Relaxed crystal structures

Lu3CdO (Pm-3m), relaxed in r2SCAN:
{"group": "Pm-3m", "cell": {"a": 4.632}, "sites": [["Lu", "3c", 0, 0.5, 0.5], ["Cd", "1a", 0, 0, 0], ["O", "1b", 0.5, 0.5, 0.5]]}

CsK3O (P-3m1), relaxed in r2SCAN:
{"group": "P-3m1", "cell": {"a": 4.472, "c": 27.854}, "sites": [["K", "2d", "2/3", "1/3", 0.0331], ["K", "2d", "1/3", "2/3", 0.2868], ["K", "2d", "2/3", "1/3", 0.4282], ["Cs", "2c", 0, 0, 0.1174], ["O", "2d", "1/3", "2/3", 0.066]]}

RbK3O (P63/mmc), relaxed in PBEsol:
{"group": "P6_3/mmc", "cell": {"a": 9.327, "c": 6.948}, "sites": [["K", "6h", 0.1177, 0.2354, 0.25], ["Rb", "2d", "1/3", "2/3", 0.75], ["O", "2a", 0, 0, 0]]}

Cs3KO (P63/mmc), relaxed in PBEsol:
{"group": "P6_3/mmc", "cell": {"a": 9.845, "c": 7.319}, "sites": [["Cs", "6h", 0.1259, 0.2518, 0.25], ["K", "2d", "1/3", "2/3", 0.75], ["O", "2a", 0, 0, 0]]}

K3NaO (Cmcm), relaxed in r2SCAN:
{"group": "Cmcm", "cell": {"a": 5.344, "b": 59.996, "c": 5.351}, "sites": [["Na", "8e", 0.2493, 0, 0], ["O", "4c", 0, 0.0231, 0.25], ["O", "4c", 0, 0.4781, 0.25], ["K", "4c", 0, 0.5397, 0.25], ["K", "4c", 0, 0.9599, 0.25], ["K", "4c", 0, 0.0959, 0.25], ["K", "4c", 0, 0.3601, 0.25], ["K", "4c", 0, 0.1842, 0.25], ["K", "4c", 0, 0.2718, 0.25]]}

CsK3O (Pnma), relaxed in r2SCAN:
{"group": "Pnma", "cell": {"a": 7.885, "b": 8.505, "c": 15.197}, "sites": [["Cs", "4c", 0.158, 0.25, 0.1026], ["K", "4c", 0.3584, 0.25, 0.584], ["K", "8d", 0.252, 0.0068, 0.8924], ["O", "4a", 0, 0, 0]]}

RbK3O (Pmma), relaxed in PBEsol:
{"group": "Pmma", "cell": {"a": 6.958, "b": 10.1, "c": 7.515}, "sites": [["K", "2e", 0.25, 0, 0.2495], ["K", "4k", 0.25, 0.1615, 0.869], ["Rb", "2f", 0.25, 0.5, 0.293], ["O", "2a", 0, 0, 0]]}

RbK3O (Cmcm), relaxed in PBEsol:
{"group": "Cmcm", "cell": {"a": 8.155, "b": 18.948, "c": 6.915}, "sites": [["Rb", "4c", 0, 0.2915, 0.25], ["K", "4c", 0, 0.9005, 0.25], ["K", "8g", 0.2039, 0.0489, 0.25], ["O", "4a", 0, 0, 0]]}

Hf3ZrO (P3m1), relaxed in PBEsol:
{"group": "P3m1", "cell": {"a": 3.192, "c": 10.209}, "sites": [["O", "1a", 0, 0, 0], ["Hf", "1b", "1/3", "2/3", 0.1306], ["Hf", "1c", "2/3", "1/3", 0.8689], ["Hf", "1c", "2/3", "1/3", 0.3698], ["Zr", "1b", "1/3", "2/3", 0.6263]]}

Sc3MgO (Pm-3m), relaxed in r2SCAN:
{"group": "Pm-3m", "cell": {"a": 4.479}, "sites": [["Sc", "3c", 0, 0.5, 0.5], ["Mg", "1a", 0, 0, 0], ["O", "1b", 0.5, 0.5, 0.5]]}
